Relaxed structures: Fm-3m K2SiF6(110) on Fm-3m NaCl(110)

1 cell of K2SiF6(110) on 2 of NaCl(110), with [1-10] along [001]; the film is strained by −0.7% and −0.7% in the plane and +0.8% along its normal. The learned potential PET-MAD placed the film on the substrate, for up to three pairs of terminations. DFT then relaxed up to 6 Å on each side of the interface, with the rest of the substrate held and the rest of the film rigid, and the same atoms of each slab alone.

The interface (20 Cl, 42 F, 14 K, 20 Na and 7 Si atoms), relaxed in r2SCAN+rVV10:
103
Lattice="0 5.5514 0 -7.8509 0 0 0 0 51.84" pbc="T T F"
Cl -5.883 0 6.55
Cl -1.958 0 6.55
Na -5.893 2.779 6.75
Na -1.967 2.779 6.75
Na -7.845 0.002 8.469
Na -3.919 0.002 8.469
Cl -3.927 2.776 8.563
Cl -0.001 2.776 8.563
Cl -5.887 0 10.489
Cl -1.962 0 10.489
Na -5.892 2.776 10.537
Na -1.966 2.776 10.537
Na -3.926 0 12.472
Na 0 0 12.472
Cl -3.926 2.776 12.472
Cl 0 2.776 12.472
Cl -5.888 0 14.434
Cl -1.963 0 14.434
Na -5.888 2.776 14.434
Na -1.963 2.776 14.434
Na -3.926 0 16.397
Na 0 0 16.397
Cl -3.926 2.776 16.397
Cl 0 2.776 16.397
Cl -5.888 0 18.36
Cl -1.963 0 18.36
Na -5.888 2.776 18.36
Na -1.963 2.776 18.36
Na -3.908 0.004 20.334
Na -0.011 0.004 20.325
Cl -7.833 2.78 20.315
Cl -3.935 2.78 20.311
Na -1.944 2.784 22.235
Cl -5.891 0.009 22.282
Cl -1.943 0.008 22.353
Na -5.895 2.785 22.363
Cl -3.793 2.788 24.132
Na -4.04 0.012 24.232
Cl -0.133 2.787 24.222
Na -7.709 0.011 24.254
F -5.787 1.226 25.931
F -5.787 4.407 25.909
Si -5.752 0.031 27.097
F -4.045 0.029 27.058
K -3.807 2.804 27.104
F -7.458 0.029 27.16
K -7.642 2.805 27.171
F -5.716 1.213 28.322
F -5.716 4.383 28.305
F -1.817 1.611 28.72
F -1.817 4.002 28.719
K -7.678 0.03 29.937
K -3.801 0.03 29.926
F -3.511 2.807 29.926
Si -1.82 2.807 29.926
F -0.125 2.807 29.931
F -1.819 1.608 31.122
F -1.819 4.006 31.122
F -5.732 1.226 31.561
F -5.746 4.39 31.559
F -7.431 0.017 32.764
Si -5.74 0.032 32.766
F -4.049 0.047 32.766
K -7.713 2.804 32.765
K -3.768 2.81 32.768
F -5.731 1.225 33.974
F -5.748 4.388 33.971
F -1.821 1.614 34.376
F -1.807 4.002 34.377
K -7.694 0.035 35.584
K -3.788 0.028 35.582
F -3.505 2.793 35.581
Si -1.814 2.808 35.583
F -0.123 2.823 35.582
F -1.823 1.612 36.787
F -1.806 4 36.79
F -5.732 1.226 37.194
F -5.746 4.39 37.192
F -7.431 0.017 38.398
Si -5.74 0.032 38.399
F -4.049 0.047 38.399
K -7.713 2.804 38.398
K -3.768 2.81 38.401
F -5.731 1.225 39.607
F -5.748 4.388 39.604
F -1.814 1.609 40.095
F -1.817 4.006 40.099
K -7.666 0.029 41.259
K -3.821 0.029 41.259
F -3.508 2.804 41.289
Si -1.816 2.806 41.289
F -0.125 2.808 41.291
F -1.816 1.616 42.502
F -1.818 3.992 42.505
F -5.745 1.219 42.881
F -5.743 4.393 42.88
K -7.62 2.806 44.05
F -7.444 0.03 44.07
Si -5.746 0.03 44.124
F -4.048 0.03 44.073
K -3.872 2.805 44.054
F -5.748 1.253 45.263
F -5.748 4.357 45.262

The strained slab of Fm-3m K2SiF6(110) alone (42 F, 14 K and 7 Si atoms), relaxed in r2SCAN+rVV10:
63
Lattice="0 5.5514 0 -7.8509 0 0 0 0 33.6" pbc="T T F"
F -5.739 1.264 7.147
F -5.739 4.366 7.147
F -7.436 0.039 8.341
Si -5.739 0.039 8.282
F -4.041 0.039 8.338
K -7.609 2.815 8.341
K -3.868 2.814 8.341
F -5.738 1.232 9.528
F -5.738 4.398 9.528
F -1.81 1.623 9.894
F -1.811 4.006 9.894
K -7.661 0.039 11.124
K -3.81 0.039 11.122
F -3.503 2.814 11.107
Si -1.811 2.815 11.105
F -0.118 2.816 11.106
F -1.81 1.617 12.301
F -1.811 4.014 12.301
F -5.725 1.234 12.777
F -5.739 4.398 12.776
F -7.424 0.025 13.981
Si -5.733 0.04 13.983
F -4.042 0.055 13.983
K -7.706 2.812 13.982
K -3.761 2.818 13.985
F -5.725 1.233 15.19
F -5.741 4.396 15.187
F -1.814 1.622 15.592
F -1.8 4.01 15.594
K -7.687 0.043 16.801
K -3.781 0.036 16.799
F -3.498 2.801 16.798
Si -1.807 2.816 16.799
F -0.117 2.831 16.799
F -1.816 1.62 18.004
F -1.799 4.008 18.007
F -5.725 1.234 18.411
F -5.739 4.398 18.409
F -7.424 0.025 19.615
Si -5.733 0.04 19.616
F -4.042 0.055 19.616
K -7.706 2.812 19.615
K -3.761 2.818 19.618
F -5.725 1.233 20.824
F -5.741 4.396 20.821
F -1.808 1.617 21.312
F -1.81 4.015 21.316
K -7.659 0.038 22.476
K -3.814 0.038 22.476
F -3.501 2.812 22.506
Si -1.809 2.814 22.506
F -0.118 2.817 22.507
F -1.809 1.624 23.719
F -1.811 4 23.722
F -5.738 1.227 24.098
F -5.736 4.401 24.097
F -7.437 0.038 25.287
Si -5.739 0.038 25.341
F -4.041 0.038 25.29
K -7.614 2.814 25.266
K -3.865 2.813 25.27
F -5.741 1.261 26.48
F -5.742 4.365 26.479
